Relaxed structures: MgS0.4375Se0.4375Te0.125/In0.9375Al0.0625As0.5P0.5 on InP(110)

Each layer is strained to the substrate's lattice, and an alloy is one quasirandom cell.

Bulk MgS0.4375Se0.4375Te0.125, strained in its (110) plane (16 Mg, 7 S, 7 Se and 2 Te atoms), relaxed in r2SCAN+rVV10:
32
Lattice="8.3226 0 0 0 11.77 0 0 0 8.2769" pbc="T T T"
Mg 3.988 11.672 0.925
S 2.044 4.5 1.033
Se 6.27 4.498 1.028
Mg 0.062 5.972 1.031
S 2.027 10.222 1.04
Te 6.292 10.235 1.047
Mg 0.175 0.082 1.096
Mg 4.091 5.903 1.096
Mg 1.909 3.09 3.046
S 0.048 1.491 3.116
Te 4.123 1.492 3.126
Mg 6.419 2.989 3.102
S 4.103 7.347 3.109
S 0.063 7.35 3.103
Mg 2.08 8.822 3.106
Mg 6.243 8.589 3.21
Mg 4.153 5.914 5.108
Mg 0.066 11.754 5.105
Se 2.059 4.477 5.174
Se 6.3 4.501 5.177
Mg 0.054 6.022 5.175
S 2.028 10.227 5.166
Se 6.288 10.222 5.176
Mg 4.093 11.572 5.282
Se 0.048 1.485 7.222
Se 4.116 1.49 7.219
Mg 6.246 2.944 7.242
S 0.055 7.334 7.243
Se 4.077 7.351 7.235
Mg 6.303 8.615 7.154
Mg 1.972 8.873 7.24
Mg 2.078 3.055 7.299

Bulk In0.9375Al0.0625As0.5P0.5, strained in its (110) plane (1 Al, 8 As, 15 In and 8 P atoms), relaxed in r2SCAN+rVV10:
32
Lattice="8.3226 0 0 0 11.77 0 0 0 8.4949" pbc="T T T"
In 8.306 0.04 1.039
P 6.225 4.334 0.968
In 4.229 5.911 1.045
In 4.18 0.088 1.09
As 2.094 4.425 1.077
In 8.252 5.866 1.091
As 2.098 10.291 1.072
As 6.226 10.26 1.077
P 4.18 1.491 3.202
As 8.311 1.49 3.2
In 2.129 2.959 3.236
In 6.2 3.008 3.185
P 4.188 7.289 3.199
P 8.294 7.292 3.201
In 2.082 8.734 3.188
In 6.239 8.783 3.234
In 4.222 0.041 5.282
P 2.095 4.432 5.296
In 8.298 5.82 5.282
In 4.186 5.866 5.325
As 2.095 10.293 5.301
P 6.224 10.267 5.294
In 8.26 11.762 5.33
P 6.227 4.337 5.4
As 4.274 1.573 7.419
As 8.205 1.579 7.416
In 2.081 2.997 7.386
Al 6.235 3.046 7.428
P 4.178 7.318 7.418
As 8.31 7.324 7.419
In 2.131 8.796 7.432
In 6.196 8.838 7.384

A superlattice of the two layers (2 Al, 16 As, 30 In, 32 Mg, 16 P, 14 S, 14 Se and 4 Te atoms), relaxed in r2SCAN:
128
Lattice="8.3226 0 0 0 11.77 0 0 0 33.5436" pbc="T T T"
Se 6.253 4.384 0.947
Mg 3.981 11.703 0.89
Mg 0.181 0.078 1.125
S 2.061 4.448 1.068
Mg 0.059 5.87 1.122
Mg 4.093 5.866 1.07
S 2.049 10.221 1.094
Te 6.274 10.25 1.094
Mg 6.412 2.882 3.062
Mg 1.92 3.008 3.061
S 4.106 7.279 3.104
Mg 2.081 8.746 3.117
S 0.055 1.432 3.168
Te 4.117 1.421 3.158
S 0.054 7.283 3.152
Mg 6.239 8.51 3.196
Se 6.28 4.426 5.124
Mg 4.138 5.852 5.097
Mg 0.081 11.684 5.125
Se 2.047 4.418 5.175
Mg 0.03 5.94 5.206
S 2.035 10.151 5.17
Se 6.293 10.157 5.157
Mg 4.093 11.499 5.297
Se 0.043 1.425 7.222
Se 4.12 1.425 7.231
Mg 6.247 2.89 7.213
Se 4.098 7.279 7.228
Mg 6.314 8.571 7.15
Mg 1.99 8.786 7.229
Mg 2.076 2.982 7.287
S 0.054 7.274 7.251
Mg 3.981 11.617 9.223
S 2.042 4.434 9.286
Se 6.274 4.427 9.285
Mg 0.064 5.908 9.302
S 2.029 10.156 9.288
Te 6.285 10.176 9.328
Mg 0.173 0.008 9.356
Mg 4.091 5.819 9.36
Mg 1.91 3.021 11.288
Mg 2.074 8.734 11.329
S 0.052 1.429 11.357
Te 4.117 1.426 11.436
Mg 6.418 2.911 11.356
S 0.057 7.273 11.373
S 4.098 7.272 11.358
Mg 6.239 8.502 11.47
Mg 4.146 5.839 13.349
Mg 0.064 11.666 13.309
Se 2.035 4.427 13.402
Se 6.281 4.432 13.42
S 2.028 10.149 13.356
Se 6.294 10.151 13.427
Mg 0.01 5.954 13.453
Mg 4.097 11.47 13.57
Se 8.309 1.414 15.4
Mg 2.077 2.894 15.448
Se 4.151 7.336 15.444
Mg 1.995 8.763 15.398
Se 4.174 1.416 15.496
Mg 6.246 2.961 15.538
S 0.003 7.315 15.504
Mg 6.315 8.714 15.523
As 2.085 4.41 17.525
As 2.092 10.234 17.512
P 6.237 4.438 17.593
As 6.228 10.249 17.567
In 4.189 5.899 17.728
In 8.294 5.893 17.704
In 0.004 11.745 17.682
In 4.155 0.01 17.767
P 4.178 1.578 19.748
As 8.31 1.569 19.736
In 2.078 8.841 19.729
In 2.121 3.059 19.757
In 6.205 3.106 19.771
P 4.179 7.392 19.785
P 8.303 7.39 19.754
In 6.243 8.887 19.78
In 4.221 0.134 21.84
P 2.095 4.501 21.845
In 8.303 5.899 21.83
In 8.26 0.081 21.884
In 4.18 5.947 21.896
As 2.096 10.383 21.858
P 6.223 10.352 21.852
P 6.228 4.419 21.985
In 2.079 3.078 23.945
In 6.198 8.913 23.935
As 4.277 1.661 23.977
As 8.204 1.66 23.983
Al 6.238 3.134 24.008
P 4.176 7.398 23.99
As 8.315 7.403 23.969
In 2.131 8.884 23.994
P 6.229 4.424 26.035
In 8.308 0.12 26.107
In 4.179 0.163 26.132
As 2.092 4.502 26.138
In 4.225 5.995 26.118
In 8.258 5.955 26.146
As 6.228 10.341 26.116
As 2.097 10.366 26.143
P 4.186 1.566 28.238
In 6.207 3.085 28.24
As 8.307 1.548 28.288
In 2.126 3.02 28.292
P 4.195 7.377 28.273
P 8.295 7.381 28.259
In 2.085 8.82 28.274
In 6.244 8.883 28.279
In 4.227 0.16 30.346
P 2.099 4.515 30.341
In 8.31 5.907 30.34
P 6.226 10.356 30.347
P 6.231 4.421 30.445
In 4.179 5.958 30.408
As 2.104 10.395 30.393
In 8.265 0.095 30.464
In 6.206 8.74 32.288
In 2.077 3.039 32.386
Al 6.254 3.043 32.397
In 2.107 8.793 32.439
As 4.265 1.625 32.515
As 0.008 7.294 32.539
As 8.229 1.615 32.605
P 4.147 7.316 32.554
